Relaxed point defects in Co2TiRe (Fm-3m)

Each is one defect in a periodic cell, named by the atoms that it adds and removes. Nearby atoms may have rearranged, and its site needn't be the most stable one. Unless it was free, the lattice is the bulk crystal's, which may come from another functional.

Cu in place of one Ti atom (Co32CuRe16Ti15, net moment 69 μB), relaxed in r2SCAN:
64
Lattice="-5.9448 5.9448 -5.9448 5.9448 5.9448 -5.9448 5.9448 -5.9448 -5.9448" pbc="T T T"
Co 4.465 4.464 -16.35
Re 2.976 2.975 -14.861
Ti 5.949 2.976 -14.862
Ti 2.978 5.947 -14.862
Co 1.487 1.486 -13.372
Co 4.463 1.486 -13.372
Co 7.434 1.486 -13.372
Co 1.487 4.461 -13.372
Co 4.465 4.463 -13.374
Co 1.488 7.432 -13.372
Cu 0.004 0.002 -11.888
Re 2.947 0.002 -11.888
Ti 5.949 0.002 -11.888
Re 8.951 0.002 -11.888
Re 0.004 2.945 -11.888
Ti 2.975 2.973 -11.888
Re 5.949 2.975 -11.888
Ti 0.004 5.947 -11.888
Re 2.976 5.947 -11.888
Re 0.004 8.949 -11.888
Co 1.487 -1.481 -10.405
Co 4.463 -1.481 -10.405
Co 7.434 -1.482 -10.404
Co -1.48 1.486 -10.405
Co 1.487 1.486 -10.405
Co 4.463 1.486 -10.405
Co 7.434 1.486 -10.404
Co -1.48 4.461 -10.405
Co 1.487 4.461 -10.405
Co 4.465 4.463 -10.403
Co -1.48 7.432 -10.404
Co 1.488 7.433 -10.404
Re 2.976 -2.97 -8.916
Ti 5.949 -2.972 -8.914
Re 0.004 0.002 -8.945
Ti 2.975 0.002 -8.917
Re 5.949 0.002 -8.916
Re -2.968 2.975 -8.916
Ti 0.004 2.973 -8.917
Re 2.976 2.975 -8.916
Ti 5.949 2.976 -8.914
Ti -2.97 5.947 -8.914
Re 0.004 5.947 -8.916
Ti 2.978 5.947 -8.914
Co 4.465 -4.459 -7.427
Co 1.487 -1.481 -7.429
Co 4.465 -1.483 -7.427
Co -1.48 1.486 -7.429
Co 1.488 1.486 -7.429
Co 4.465 1.488 -7.427
Co -4.457 4.463 -7.427
Co -1.482 4.463 -7.427
Co 1.489 4.463 -7.427
Co 4.465 4.464 -7.427
Ti 2.978 -2.972 -5.943
Ti 0.004 0.002 -5.943
Re 2.976 0.002 -5.943
Ti -2.97 2.976 -5.943
Re 0.004 2.975 -5.943
Ti 2.978 2.976 -5.943
Co 1.488 -1.482 -4.458
Co -1.48 1.486 -4.458
Co 1.488 1.486 -4.458
Re 0.004 0.002 -2.941

Cu in place of one Re atom (Co32CuRe15Ti16, net moment 66.2 μB), relaxed in r2SCAN:
64
Lattice="-5.9448 5.9448 -5.9448 5.9448 5.9448 -5.9448 5.9448 -5.9448 -5.9448" pbc="T T T"
Co 1.489 1.489 -13.375
Co 4.456 1.489 -13.375
Co 1.489 4.456 -13.375
Co 4.456 4.456 -13.375
Re 2.972 0.006 -11.883
Re 0.006 2.972 -11.883
Ti 2.972 2.972 -11.854
Re 5.938 2.972 -11.883
Re 2.972 5.938 -11.883
Co 1.489 -1.486 -10.4
Co 4.456 -1.486 -10.4
Co -1.486 1.489 -10.4
Co 1.465 1.465 -10.425
Co 4.48 1.465 -10.425
Co 7.43 1.489 -10.4
Co -1.486 4.456 -10.4
Co 1.465 4.48 -10.425
Co 4.48 4.48 -10.425
Co 7.43 4.456 -10.4
Co 1.489 7.43 -10.4
Co 4.456 7.43 -10.4
Re 0.006 0.006 -8.917
Ti 2.972 0.036 -8.917
Re 5.938 0.006 -8.917
Ti 8.917 0 -8.917
Ti 0.036 2.972 -8.917
Cu 2.972 2.972 -8.917
Ti 5.909 2.972 -8.917
Re 0.006 5.938 -8.917
Ti 2.972 5.909 -8.917
Re 5.938 5.938 -8.917
Ti 0 8.917 -8.917
Co 1.489 -1.486 -7.434
Co 4.456 -1.486 -7.434
Co -1.486 1.489 -7.434
Co 1.465 1.465 -7.41
Co 4.48 1.465 -7.41
Co 7.43 1.489 -7.434
Co -1.486 4.456 -7.434
Co 1.465 4.48 -7.41
Co 4.48 4.48 -7.41
Co 7.43 4.456 -7.434
Co 1.489 7.43 -7.434
Co 4.456 7.43 -7.434
Re 2.972 0.006 -5.951
Re 0.006 2.972 -5.951
Ti 2.972 2.972 -5.981
Re 5.938 2.972 -5.951
Re 2.972 5.938 -5.951
Ti 2.972 -2.972 -5.945
Ti 0 0 -5.945
Ti 5.945 0 -5.945
Ti -2.972 2.972 -5.945
Ti 0 5.945 -5.945
Co 1.489 1.489 -4.459
Co 4.456 1.489 -4.459
Co 1.489 4.456 -4.459
Co 4.456 4.456 -4.459
Re 2.972 -2.972 -2.972
Ti 2.972 0 -2.972
Re -2.972 2.972 -2.972
Ti 0 2.972 -2.972
Re 2.972 2.972 -2.972
Ti 0 0 0

Cu in place of one Co atom (Co31CuRe16Ti16, net moment 67.6 μB), relaxed in r2SCAN:
64
Lattice="-5.9448 5.9448 -5.9448 5.9448 5.9448 -5.9448 5.9448 -5.9448 -5.9448" pbc="T T T"
Re 5.934 5.934 -14.851
Co 4.454 4.454 -13.371
Ti 0.003 0.003 -11.886
Ti 2.969 2.969 -11.886
Re 5.945 2.973 -11.89
Re 2.973 5.945 -11.89
Cu 1.486 1.486 -10.403
Co 4.458 1.486 -10.403
Co 7.431 1.486 -10.403
Co 1.486 4.458 -10.403
Co 4.46 4.46 -10.406
Co 1.486 7.431 -10.403
Ti 2.969 0.003 -8.92
Re 5.945 -0.001 -8.917
Ti 8.917 -0.001 -8.917
Ti 0.003 2.969 -8.92
Re 2.983 2.983 -8.907
Ti 5.945 2.973 -8.917
Re -0.001 5.945 -8.917
Ti 2.973 5.945 -8.917
Re 5.944 5.944 -8.917
Ti -0.001 8.917 -8.917
Co 1.489 -1.488 -7.43
Co 4.454 -1.481 -7.436
Co 7.433 -1.485 -7.432
Co -1.488 1.489 -7.43
Co 1.486 1.486 -7.432
Co 4.46 1.484 -7.43
Co 7.431 1.486 -7.431
Co -1.481 4.454 -7.436
Co 1.484 4.46 -7.43
Co 4.463 4.463 -7.426
Co 7.429 4.457 -7.432
Co -1.485 7.433 -7.432
Co 1.486 7.431 -7.431
Co 4.457 7.429 -7.432
Re 5.934 -2.962 -5.955
Re -2.962 5.934 -5.955
Ti 2.973 -2.972 -5.945
Ti -0.001 -0.001 -5.945
Re 2.973 -0.001 -5.945
Ti 5.944 0 -5.945
Ti -2.972 2.973 -5.945
Re -0.001 2.973 -5.945
Ti 2.973 2.973 -5.945
Re 5.944 2.972 -5.945
Ti 0 5.944 -5.945
Re 2.972 5.944 -5.945
Co 4.459 -4.459 -4.459
Co 1.486 -1.486 -4.459
Co 4.457 -1.485 -4.456
Co -1.486 1.486 -4.459
Co 1.486 1.486 -4.459
Co 4.459 1.486 -4.459
Co -4.459 4.459 -4.459
Co -1.485 4.457 -4.456
Co 1.486 4.459 -4.459
Co 4.457 4.457 -4.461
Re 2.972 -2.972 -2.972
Ti 2.973 -0.001 -2.972
Re -2.972 2.972 -2.972
Ti -0.001 2.973 -2.972
Re 2.973 2.973 -2.973
Co 1.486 1.486 -1.486
